Relaxed structures: MoS2 on BiClTe

In the stack, the two sheets are strained by up to about 3% to share a cell.

The stack (Bi4Cl4Mo7S14Te4), relaxed in r2SCAN+rVV10:
33
Lattice="8.447 0 0 -4.2235 7.3153 0 0 0 24.0731" pbc="T T F"
Cl 0 2.439 6.993
Cl 4.223 2.438 6.992
Cl -2.112 6.097 6.992
Cl 2.113 6.095 6.993
Bi 0 -0.001 8.622
Bi 4.223 0.001 8.621
Bi -2.111 3.657 8.62
Bi 2.112 3.657 8.621
Te 2.114 1.218 10.401
Te 6.334 1.22 10.401
Te -0.003 4.875 10.393
Te 4.225 4.879 10.4
S 3.932 0.866 13.963
S 0.911 1.914 13.968
S 6.344 2.96 13.963
S 3.324 3.998 13.969
S 0.311 5.048 13.979
S -2.706 6.092 13.964
S 2.724 7.136 13.966
Mo 0.31 0.17 15.516
Mo 5.741 1.215 15.515
Mo 2.723 2.259 15.517
Mo -0.294 3.305 15.52
Mo 5.137 4.351 15.516
Mo 2.121 5.395 15.52
Mo -0.897 6.441 15.518
S 3.93 0.867 17.067
S 0.914 1.911 17.068
S 6.343 2.957 17.066
S 3.327 4.001 17.068
S 0.31 5.047 17.07
S -2.707 6.092 17.067
S 2.724 7.137 17.067
